Relaxed structures from a DFT study of the Σ35 (513)[11-2] symmetric tilt grain boundary in fcc Ir

They can include metastable forms and reference structures, such as a clean host or a free molecule. Learned potentials proposed many of the starting structures, and made any amorphous part.

One form of the boundary (Ir38), relaxed in r2SCAN:
{"group": "P2_1/c", "cell": {"a": 4.709, "b": 25.429, "c": 4.709, "beta": 99.59}, "sites": [["Ir", "2b", 0.5, 0, 0], ["Ir", "4e", 0.0411, 0.526, 0.7569], ["Ir", "4e", 0.1276, 0.5757, 0.2727], ["Ir", "4e", 0.1571, 0.2084, 0.9482], ["Ir", "4e", 0.2113, 0.6273, 0.786], ["Ir", "4e", 0.2364, 0.1541, 0.4564], ["Ir", "4e", 0.2932, 0.676, 0.3009], ["Ir", "4e", 0.3294, 0.1031, 0.9721], ["Ir", "4e", 0.3942, 0.7256, 0.8124], ["Ir", "4e", 0.4152, 0.0508, 0.4865]]}

One form of the boundary (Ir38), relaxed in r2SCAN:
{"group": "P2_1/c", "cell": {"a": 4.709, "b": 25.429, "c": 4.709, "beta": 99.59}, "sites": [["Ir", "2d", 0.5, 0, 0.5], ["Ir", "4e", 0.0411, 0.526, 0.2569], ["Ir", "4e", 0.1276, 0.5757, 0.7727], ["Ir", "4e", 0.1571, 0.2084, 0.4482], ["Ir", "4e", 0.2113, 0.6273, 0.286], ["Ir", "4e", 0.2364, 0.1541, 0.9564], ["Ir", "4e", 0.2932, 0.676, 0.8009], ["Ir", "4e", 0.3294, 0.1031, 0.4721], ["Ir", "4e", 0.3942, 0.7256, 0.3124], ["Ir", "4e", 0.4152, 0.0508, 0.9865]]}

One form of the boundary (Ir38), relaxed in r2SCAN:
{"group": "P2_1", "cell": {"a": 4.709, "b": 25.455, "c": 4.709, "beta": 99.59}, "sites": [["Ir", "2a", 0.0075, 0.5255, 0.3832], ["Ir", "2a", 0.0232, 0.1272, 0.7843], ["Ir", "2a", 0.0366, 0.4237, 0.5523], ["Ir", "2a", 0.0522, 0.2255, 0.9547], ["Ir", "2a", 0.0603, 0.3211, 0.7236], ["Ir", "2a", 0.1911, 0.847, 0.8157], ["Ir", "2a", 0.2189, 0.9497, 0.9906], ["Ir", "2a", 0.2355, 0.7098, 0.5838], ["Ir", "2a", 0.2363, 0.603, 0.751], ["Ir", "2a", 0.2468, 0.051, 0.158], ["Ir", "2a", 0.2667, 0.5002, 0.925], ["Ir", "2a", 0.2746, 0.1539, 0.3298], ["Ir", "2a", 0.2932, 0.3975, 0.096], ["Ir", "2a", 0.3425, 0.2945, 0.2788], ["Ir", "2a", 0.4285, 0.7749, 0.1955], ["Ir", "2a", 0.4523, 0.8739, 0.3614], ["Ir", "2a", 0.4618, 0.6756, 0.1239], ["Ir", "2a", 0.4786, 0.9746, 0.5341], ["Ir", "2a", 0.4921, 0.5761, 0.2989]]}

One form of the boundary (Ir74), relaxed in r2SCAN:
74
Lattice="9.4182 0 0 -0.7849 4.6433 0 0 0 24.82" pbc="T T T"
Ir 2.739 2.847 0.536
Ir 7.456 2.851 0.49
Ir 5.12 1.67 1.125
Ir 0.388 1.654 1.156
Ir 2.749 0.459 1.807
Ir 7.455 0.451 1.774
Ir 4.332 3.921 2.416
Ir -0.394 3.893 2.451
Ir 1.952 2.734 3.143
Ir 6.687 2.728 3.114
Ir 4.358 1.555 3.641
Ir 8.987 1.509 3.673
Ir 1.902 0.286 4.411
Ir 6.688 0.334 4.384
Ir 4.381 0.079 5.728
Ir 3.092 2.389 5.728
Ir 0.562 2.588 5.728
Ir 5.882 2.654 5.728
Ir 8.153 4.464 5.728
Ir 1.902 0.286 7.044
Ir 6.688 0.334 7.072
Ir 8.987 1.509 7.783
Ir 4.358 1.555 7.814
Ir 1.952 2.734 8.312
Ir 6.687 2.728 8.342
Ir -0.394 3.893 9.005
Ir 4.332 3.921 9.039
Ir 2.749 0.459 9.649
Ir 7.455 0.451 9.682
Ir 0.388 1.654 10.3
Ir 5.12 1.67 10.331
Ir 2.739 2.847 10.919
Ir 7.456 2.851 10.966
Ir 0.386 4.039 11.612
Ir 5.09 4.038 11.641
Ir 3.544 0.605 12.225
Ir 8.247 0.604 12.254
Ir 1.178 1.792 12.9
Ir 5.894 1.796 12.946
Ir 3.513 2.973 13.535
Ir 8.245 2.99 13.566
Ir 1.178 4.192 14.184
Ir 5.885 4.184 14.217
Ir 4.301 0.722 14.826
Ir 9.027 0.75 14.861
Ir 1.946 1.915 15.524
Ir 6.682 1.909 15.553
Ir -0.354 3.134 16.083
Ir 4.275 3.088 16.051
Ir 1.946 4.309 16.794
Ir 6.732 4.357 16.821
Ir 0.48 0.18 18.138
Ir 2.751 1.99 18.138
Ir 8.072 2.055 18.138
Ir 5.541 2.254 18.138
Ir 4.253 4.565 18.138
Ir 1.946 4.309 19.482
Ir 6.732 4.357 19.454
Ir -0.354 3.134 20.193
Ir 4.275 3.088 20.224
Ir 6.682 1.909 20.722
Ir 1.946 1.915 20.752
Ir 4.301 0.722 21.449
Ir 9.027 0.75 21.414
Ir 1.178 4.192 22.092
Ir 5.885 4.184 22.059
Ir 3.513 2.973 22.741
Ir 8.245 2.99 22.71
Ir 5.894 1.796 23.329
Ir 1.178 1.792 23.376
Ir 8.247 0.604 24.022
Ir 3.544 0.605 24.051
Ir 5.09 4.038 24.635
Ir 0.386 4.039 24.664

One form of the boundary (Ir38), relaxed in r2SCAN:
{"group": "P2_1/c", "cell": {"a": 4.709, "b": 25.429, "c": 4.709, "beta": 99.59}, "sites": [["Ir", "2d", 0.5, 0, 0.5], ["Ir", "4e", 0.0411, 0.026, 0.7569], ["Ir", "4e", 0.1277, 0.0757, 0.2727], ["Ir", "4e", 0.1571, 0.7084, 0.9481], ["Ir", "4e", 0.2113, 0.1273, 0.786], ["Ir", "4e", 0.2364, 0.6541, 0.4563], ["Ir", "4e", 0.2932, 0.176, 0.3009], ["Ir", "4e", 0.3293, 0.6031, 0.9721], ["Ir", "4e", 0.3943, 0.2256, 0.8125], ["Ir", "4e", 0.4152, 0.5508, 0.4865]]}

The cleaved cell (Ir38), relaxed in r2SCAN:
38
Lattice="4.7091 0 0 -0.7849 4.6433 0 0 0 38.4294" pbc="T T F"
Ir 2.117 4.406 7.217
Ir 0.563 0.886 7.758
Ir 2.937 2.128 8.227
Ir 0.561 3.264 8.943
Ir 2.955 4.469 9.631
Ir 1.395 1.039 10.286
Ir 3.735 2.225 10.914
Ir 1.387 3.417 11.579
Ir 3.731 4.619 12.177
Ir 2.154 1.162 12.863
Ir -0.218 2.352 13.504
Ir 2.158 3.559 14.158
Ir 0.584 0.107 14.788
Ir 2.94 1.299 15.483
Ir 0.572 2.497 16.09
Ir 2.977 3.695 16.773
Ir 1.344 0.246 17.334
Ir 3.739 1.408 18.171
Ir 1.423 2.614 18.595
Ir 1.815 0.293 19.835
Ir 3.347 3.73 20.258
Ir 0.951 2.567 21.095
Ir 3.369 1.374 21.657
Ir 0.965 0.176 22.34
Ir 2.547 3.621 22.946
Ir 0.192 2.429 23.642
Ir 2.55 1.237 24.272
Ir 0.174 0.031 24.926
Ir 1.761 3.484 25.566
Ir 4.124 2.297 26.252
Ir 1.78 1.096 26.851
Ir 3.342 4.547 27.516
Ir 1.003 3.36 28.143
Ir 3.347 2.147 28.799
Ir 0.954 0.943 29.487
Ir 2.545 4.449 30.202
Ir 0.17 3.207 30.671
Ir 2.51 2.084 31.213

The cleaved cell (Ir38), relaxed in r2SCAN:
38
Lattice="4.7091 0 0 -0.7849 4.6433 0 0 0 38.4294" pbc="T T F"
Ir 1.418 4.277 7.21
Ir 4.57 0.76 7.749
Ir 2.23 1.999 8.224
Ir -0.142 3.139 8.932
Ir 2.255 4.344 9.629
Ir 0.694 0.911 10.275
Ir 3.035 2.102 10.913
Ir 0.685 3.293 11.563
Ir 3.035 4.496 12.18
Ir 1.45 1.037 12.857
Ir 3.806 2.232 13.496
Ir 1.461 3.437 14.157
Ir 3.807 4.622 14.802
Ir 2.247 1.179 15.457
Ir -0.124 2.37 16.097
Ir 2.241 3.566 16.753
Ir 0.675 0.124 17.375
Ir 3.036 1.313 18.084
Ir 0.666 2.512 18.69
Ir 3.066 3.705 19.375
Ir 1.434 0.261 19.925
Ir 3.824 1.421 20.756
Ir 1.507 2.638 21.188
Ir 1.88 0.317 22.437
Ir 3.41 3.743 22.884
Ir 1.019 2.582 23.681
Ir 3.44 1.386 24.27
Ir 1.035 0.19 24.942
Ir 2.616 3.633 25.545
Ir 0.283 2.457 26.266
Ir 2.641 1.248 26.859
Ir 0.269 0.056 27.514
Ir 1.871 3.513 28.148
Ir 4.208 2.304 28.81
Ir 1.821 1.098 29.471
Ir 3.419 4.599 30.202
Ir 1.041 3.368 30.67
Ir 3.379 2.233 31.22
